Relaxed structures: R-3m Ba2NF(10-14) on Fd-3m Si(110)

2 cells of Ba2NF(10-14) on 3 of Si(110), with [1-210] along [1-10]; the film is strained by +1.6% and −3.4% in the plane and +0.5% along its normal. The learned potential PET-MAD placed the film on the substrate, for up to three pairs of terminations. DFT then relaxed up to 6 Å on each side of the interface, with the rest of the substrate held and the rest of the film rigid, and the same atoms of each slab alone.

The interface (32 Ba, 16 F, 6 H, 16 N and 72 Si atoms), relaxed in r2SCAN+rVV10:
142
Lattice="3.8403 0 0 0 16.293 0 0 0 60.48" pbc="T T F"
H 0.008 2.223 7.587
H 1.932 4.58 7.587
H 0.008 7.654 7.587
H 1.932 10.011 7.587
H 0.008 13.085 7.587
H 1.932 15.443 7.587
Si 1.927 0.02 8.802
Si 0.008 1.355 8.803
Si 1.927 5.451 8.802
Si 0.008 6.786 8.803
Si 1.927 10.882 8.802
Si 0.008 12.217 8.803
Si 0.006 2.723 10.703
Si 1.927 4.077 10.702
Si 0.006 8.154 10.703
Si 1.927 9.508 10.702
Si 0.006 13.585 10.703
Si 1.927 14.939 10.702
Si 1.922 0.004 12.617
Si 0.004 1.359 12.615
Si 1.922 5.435 12.617
Si 0.004 6.79 12.615
Si 1.922 10.866 12.617
Si 0.004 12.221 12.615
Si 0 2.716 14.53
Si 1.92 4.073 14.53
Si 0 8.146 14.53
Si 1.92 9.504 14.53
Si 0 13.578 14.53
Si 1.92 14.935 14.53
Si 1.92 0 16.45
Si 0 1.358 16.45
Si 1.92 5.431 16.45
Si 0 6.789 16.45
Si 1.92 10.862 16.45
Si 0 12.22 16.45
Si 0 2.716 18.37
Si 1.92 4.073 18.37
Si 0 8.146 18.37
Si 1.92 9.504 18.37
Si 0 13.578 18.37
Si 1.92 14.935 18.37
Si 1.92 0 20.291
Si 0 1.358 20.291
Si 1.92 5.431 20.291
Si 0 6.789 20.291
Si 1.92 10.862 20.291
Si 0 12.22 20.291
Si 0 2.716 22.211
Si 1.92 4.073 22.211
Si 0 8.146 22.211
Si 1.92 9.504 22.211
Si 0 13.578 22.211
Si 1.92 14.935 22.211
Si 1.92 0 24.131
Si 0 1.358 24.131
Si 1.92 5.431 24.131
Si 0 6.789 24.131
Si 1.92 10.862 24.131
Si 0 12.22 24.131
Si 1.903 3.998 25.93
Si 0.07 8.165 26.016
Si 3.807 2.68 26.065
Si 1.977 9.508 26.06
Si 3.801 13.596 26.144
Si 1.864 15.042 26.186
Si 2.114 5.337 27.79
Si 0.177 6.668 27.783
Si 1.691 0.27 28.107
Si 1.959 10.649 28.133
Si 0.012 12.058 28.064
Si 3.567 1.714 28.214
Si 3.711 13.98 29.363
Si 2.527 3.897 29.588
Si 0.237 7.576 29.914
Si 2.114 8.982 29.903
Si 1.781 15.112 29.988
Si 0.554 4.833 30.835
Ba 3.731 11.158 32.032
N 0.571 4.652 32.522
Ba 2.493 2.617 32.578
Ba 2.434 6.911 32.802
Ba 3.431 14.59 32.919
N 1.638 12.666 33.048
F 0.552 0.969 33.201
F 0.439 8.769 33.177
F 2.686 2.729 35.363
Ba 0.745 4.822 35.507
N 2.728 6.639 35.51
Ba 1.227 12.798 35.613
Ba 0.919 8.639 35.734
N 2.945 14.827 35.713
Ba 1.048 0.345 35.757
F 2.929 10.675 35.897
Ba 2.871 2.349 38.541
F 0.951 4.586 38.545
Ba 2.873 6.824 38.536
Ba 2.871 10.495 38.541
F 0.951 12.733 38.545
Ba 2.873 14.97 38.536
N 0.952 0.519 38.554
N 0.952 8.665 38.554
Ba 0.953 0.683 41.373
N 2.872 2.524 41.392
Ba 0.951 4.354 41.379
F 2.871 6.592 41.383
Ba 0.953 8.829 41.373
N 2.872 10.671 41.392
Ba 0.951 12.501 41.379
F 2.871 14.738 41.383
F 0.951 0.451 44.221
Ba 2.873 2.688 44.212
N 0.952 4.53 44.23
Ba 2.871 6.36 44.217
F 0.951 8.597 44.221
Ba 2.873 10.835 44.212
N 0.952 12.676 44.23
Ba 2.871 14.506 44.217
Ba 0.953 4.694 47.049
Ba 0.953 12.84 47.049
Ba 0.951 0.218 47.055
F 2.871 2.456 47.059
N 2.872 6.535 47.068
Ba 0.951 8.365 47.055
F 2.871 10.602 47.059
N 2.872 14.681 47.068
Ba 2.866 2.234 49.93
Ba 2.869 6.619 49.891
Ba 2.866 10.38 49.93
Ba 2.869 14.765 49.891
N 0.951 0.318 49.991
F 0.952 4.437 50.032
N 0.951 8.464 49.991
F 0.952 12.583 50.032
N 2.871 2.42 52.504
N 2.871 10.566 52.504
Ba 0.952 0.486 52.663
F 2.874 6.363 52.678
Ba 0.952 8.632 52.663
F 2.874 14.509 52.678
Ba 0.943 4.141 52.85
Ba 0.943 12.288 52.85

The strained slab of R-3m Ba2NF(10-14) alone (32 Ba, 16 F and 16 N atoms), relaxed in r2SCAN+rVV10:
64
Lattice="3.8403 0 0 0 16.293 0 0 0 33.6" pbc="T T F"
Ba 2.851 2.809 6.795
Ba 2.848 10.956 6.795
Ba 2.851 6.478 6.949
Ba 2.852 14.624 6.949
F 0.919 0.594 6.976
F 0.923 8.741 6.976
N 0.927 4.535 7.147
N 0.926 12.681 7.147
F 2.85 2.554 9.556
N 2.85 6.681 9.606
F 2.85 10.7 9.556
N 2.85 14.827 9.606
Ba 0.929 0.384 9.701
Ba 0.93 4.736 9.71
Ba 0.928 8.53 9.701
Ba 0.93 12.883 9.71
Ba 2.847 2.327 12.546
F 0.927 4.564 12.549
Ba 2.849 6.802 12.54
Ba 2.847 10.473 12.546
F 0.927 12.711 12.549
Ba 2.849 14.948 12.54
N 0.928 0.497 12.558
N 0.928 8.643 12.558
Ba 0.929 0.661 15.378
N 2.848 2.502 15.396
Ba 0.927 4.332 15.383
F 2.847 6.57 15.387
Ba 0.929 8.807 15.378
N 2.848 10.649 15.396
Ba 0.927 12.479 15.383
F 2.847 14.716 15.387
F 0.927 0.428 18.225
Ba 2.849 2.666 18.216
N 0.928 4.508 18.234
Ba 2.847 6.338 18.221
F 0.927 8.575 18.225
Ba 2.849 10.812 18.216
N 0.928 12.654 18.234
Ba 2.847 14.484 18.221
Ba 0.927 0.196 21.059
F 2.847 2.434 21.063
Ba 0.929 4.671 21.054
N 2.848 6.513 21.072
Ba 0.927 8.343 21.059
F 2.847 10.58 21.063
Ba 0.929 12.818 21.054
N 2.848 14.659 21.072
Ba 2.842 2.212 23.934
Ba 2.845 6.597 23.896
Ba 2.842 10.358 23.934
Ba 2.845 14.743 23.896
N 0.927 0.295 23.996
F 0.928 4.415 24.037
N 0.927 8.442 23.996
F 0.928 12.561 24.037
N 2.847 2.398 26.508
N 2.847 10.544 26.508
Ba 0.927 0.464 26.668
F 2.85 6.34 26.682
Ba 0.927 8.61 26.668
F 2.85 14.487 26.682
Ba 0.919 4.119 26.855
Ba 0.919 12.266 26.855
